Relaxed surfaces of Ag3NOF8 (P4/n)

Miller indices refer to the conventional cell with roughly a = 5.8 Å, c = 11.3 Å. A slab's termination, or an adsorbate's site, needn't be the most stable one. Unless it was free, the lattice is the bulk crystal's, which may come from another functional.

A (001) slab (6 Ag, 16 F, 2 N and 2 O atoms), relaxed in r2SCAN+rVV10:
26
Lattice="5.633 0 0 0 5.633 0 0 0 25.8664" pbc="T T F"
O 1.408 1.408 7.325
N 1.408 1.408 8.414
F 5.188 0.395 8.979
F 3.262 2.422 8.979
F 0.395 3.262 8.979
F 2.422 5.188 8.979
Ag 4.225 1.408 10.309
Ag 1.408 4.225 10.309
F 5.223 0.416 11.663
F 3.227 2.401 11.663
F 0.416 3.227 11.663
F 2.401 5.223 11.663
Ag 1.408 1.408 12.945
Ag 4.225 4.225 12.922
F 3.232 0.41 14.203
F 5.217 2.406 14.203
F 2.406 3.232 14.203
F 0.41 5.217 14.203
Ag 4.225 1.408 15.557
Ag 1.408 4.225 15.557
F 3.211 0.445 16.887
F 5.238 2.371 16.887
F 2.371 3.211 16.887
F 0.445 5.238 16.887
N 4.225 4.225 17.453
O 4.225 4.225 18.541

A (100) slab (12 Ag, 32 F, 4 N and 4 O atoms), relaxed in r2SCAN+rVV10:
52
Lattice="5.633 0 0 0 11.2552 0 0 0 24.8889" pbc="T T F"
F 2.496 1.695 7.198
F 0.526 9.692 7.203
F 2.73 4.386 7.407
F 0.005 7 7.493
N 4.246 10.323 7.933
O 4.28 0.142 8.024
Ag 1.605 3.024 8.217
Ag 1.262 8.262 8.279
Ag 4.231 5.608 8.502
F 0.457 1.696 9.026
F 2.484 9.511 9.113
F 0.574 4.359 9.218
F 2.212 6.855 9.26
F 5.16 9.577 9.908
F 3.381 1.554 10.062
F 3.302 4.273 10.128
F 5.125 6.889 10.181
N 1.429 0.926 10.938
O 1.388 11.105 10.886
Ag 4.16 8.351 11.043
Ag 4.298 2.902 11.101
Ag 1.419 5.609 11.102
F 3.196 9.751 11.965
F 5.277 1.59 12.125
F 5.288 4.292 12.053
F 3.143 7.036 12.087
F 2.49 4.219 12.802
F 0.345 6.963 12.836
F 0.356 9.665 12.764
F 2.437 1.504 12.924
Ag 1.473 2.905 13.846
Ag 4.214 5.647 13.787
Ag 1.335 8.353 13.788
O 4.245 0.151 14.003
N 4.204 10.329 13.95
F 0.508 4.366 14.708
F 2.331 6.982 14.761
F 2.252 9.701 14.827
F 0.473 1.678 14.981
F 3.421 4.401 15.629
F 5.059 6.896 15.671
F 3.149 1.744 15.776
F 5.176 9.559 15.863
Ag 1.402 5.647 16.387
Ag 4.371 2.994 16.61
Ag 4.028 8.231 16.672
O 1.353 11.113 16.865
N 1.387 0.933 16.956
F 5.628 4.255 17.396
F 2.903 6.869 17.482
F 5.107 1.563 17.685
F 3.137 9.561 17.691

A (101) slab (18 Ag, 48 F, 6 N and 6 O atoms), relaxed in r2SCAN+rVV10:
78
Lattice="5.633 0 0 0 12.5861 0 0 0 32.2382" pbc="T T F"
F 2.593 0.588 7.229
Ag 1.573 1.109 8.713
F 2.532 2.798 8.747
F 0.567 12.043 8.689
O 1.482 9.672 9.4
F 3.4 11.545 9.568
F 5.598 4.814 9.954
N 1.473 10.604 9.957
F 0.461 1.634 10.249
Ag 4.19 3.146 10.174
F 0.637 7.402 10.702
F 3.234 1.221 11.052
Ag 1.297 5.619 11.13
Ag 4.293 12.163 11.156
F 5.306 10.524 11.287
F 2.151 3.895 11.533
N 4.283 7.53 11.68
F 2.479 10.259 12.102
F 5.105 3.352 12.274
O 4.29 8.426 12.28
F 2.56 6.397 12.389
Ag 1.405 1.922 12.482
F 5.242 0.237 12.732
F 5.208 5.933 13.069
F 2.439 0.013 13.447
Ag 1.467 10.909 13.62
Ag 4.192 4.375 13.653
F 0.473 9.266 13.828
F 3.197 2.764 14.153
F 0.402 2.164 14.646
F 3.31 8.813 14.617
O 1.355 6.83 14.679
Ag 4.227 0.657 14.91
F 3.294 5.352 15.05
N 1.419 7.757 15.226
F 0.481 11.598 15.162
F 0.446 4.624 15.727
F 3.293 11.258 15.776
Ag 1.381 2.979 16.127
Ag 4.252 9.588 16.112
F 2.34 1.309 16.462
F 5.187 7.942 16.511
N 4.214 4.81 17.013
F 5.152 0.969 17.076
F 2.339 7.215 17.188
Ag 1.406 11.91 17.328
F 2.323 3.754 17.621
O 4.278 5.737 17.56
F 5.231 10.402 17.592
F 2.436 9.803 18.086
F 5.16 3.301 18.41
Ag 4.166 1.658 18.618
Ag 1.441 8.192 18.585
F 3.194 12.554 18.792
F 0.425 6.634 19.17
F 0.391 12.33 19.506
F 3.073 6.17 19.85
Ag 4.228 10.645 19.756
O 1.343 4.141 19.958
F 0.528 9.215 19.964
F 3.154 2.308 20.136
N 1.35 5.037 20.558
F 3.482 8.672 20.705
F 0.327 2.043 20.951
Ag 1.34 0.404 21.082
Ag 4.336 6.948 21.108
F 2.399 11.346 21.186
F 4.996 5.165 21.536
F 5.172 10.933 21.989
Ag 1.443 9.421 22.064
N 4.16 1.963 22.281
F 0.035 7.753 22.284
F 2.233 1.022 22.671
O 4.151 2.895 22.838
F 5.066 0.524 23.549
F 3.101 9.769 23.491
Ag 4.06 11.457 23.525
F 3.04 11.979 25.01

A (201) slab (24 Ag, 64 F, 8 N and 8 O atoms), relaxed in r2SCAN+rVV10:
104
Lattice="5.633 0 0 0 23.2045 0 0 0 26.4957" pbc="T T F"
F 3.251 1.449 7.199
F 2.599 13.6 7.178
O 1.316 22.933 7.574
N 1.365 0.772 7.874
F 2.802 4.022 8.119
F 2.602 16.124 8.104
Ag 1.612 14.493 8.499
Ag 4.028 2.582 8.581
F 5.459 6.428 8.643
F 0.582 12.916 8.897
F 5.586 18.396 8.868
F 5.202 1.118 9.101
F 5.336 9.085 9.069
F 0.547 21.08 9.223
Ag 1.397 5.089 9.451
Ag 4.201 16.794 9.479
F 2.281 0.806 9.831
Ag 4.401 7.609 9.768
F 3.464 12.492 9.793
F 5.019 3.691 9.859
O 1.577 10.589 9.938
F 0.516 15.405 9.857
Ag 1.229 19.397 9.956
N 4.21 21.283 10.211
N 1.565 11.587 10.353
F 3.34 6.11 10.476
O 4.154 22.323 10.497
F 2.129 17.776 10.604
F 2.299 3.384 10.706
F 3.302 15.05 10.666
F 3.315 8.759 10.863
F 2.445 20.389 11.117
Ag 1.315 1.782 11.24
Ag 4.359 13.477 11.171
F 0.456 6.002 11.35
F 5.058 17.57 11.429
F 5.368 11.937 11.744
F 0.295 0.251 11.832
F 0.677 8.655 11.902
F 5.137 20.229 11.924
Ag 4.243 4.444 11.951
Ag 1.436 16.054 11.969
F 0.331 2.861 12.545
F 2.461 11.567 12.526
F 5.307 14.517 12.527
F 3.072 0.125 12.613
Ag 1.527 7.073 12.588
Ag 4.132 18.728 12.697
N 4.348 9.057 12.886
F 2.445 5.462 13.207
O 4.326 10.1 13.154
F 2.522 14.219 13.181
F 3.188 2.721 13.289
F 3.111 17.17 13.314
O 1.307 21.289 13.341
N 1.285 22.331 13.61
Ag 1.5 12.66 13.799
Ag 4.106 1.11 13.908
F 2.561 8.059 13.883
F 5.302 5.322 13.951
F 0.326 16.871 13.969
F 3.172 19.821 13.97
Ag 1.39 3.74 14.545
Ag 4.197 15.334 14.527
F 0.496 11.159 14.572
F 4.956 22.733 14.594
F 5.338 7.932 14.664
F 0.265 19.451 14.752
F 5.177 2.182 15.146
F 0.575 13.818 15.067
Ag 4.318 6.402 15.256
Ag 1.274 17.911 15.325
F 3.188 10.999 15.379
F 2.318 22.629 15.632
F 3.334 4.8 15.789
F 2.331 16.338 15.83
F 3.504 13.613 15.892
F 2.293 2.074 16.019
O 1.479 9.065 15.999
N 4.068 19.801 16.143
N 1.423 10.106 16.285
Ag 4.404 11.991 16.54
F 0.614 4.492 16.637
F 5.117 15.983 16.638
O 4.056 20.8 16.557
Ag 1.232 0.575 16.728
F 3.352 7.377 16.665
F 2.169 18.897 16.703
Ag 4.236 3.095 17.044
Ag 1.432 14.594 17.017
F 5.086 10.309 17.273
F 0.431 7.065 17.395
F 0.297 22.303 17.427
F 0.047 12.992 17.628
F 5.051 18.472 17.599
F 0.174 1.756 17.853
Ag 1.605 5.602 17.915
Ag 4.021 16.895 17.996
F 2.831 4.162 18.377
F 3.031 15.265 18.391
N 4.268 7.412 18.622
O 4.317 8.455 18.922
F 2.382 6.734 19.297
F 3.034 17.788 19.318
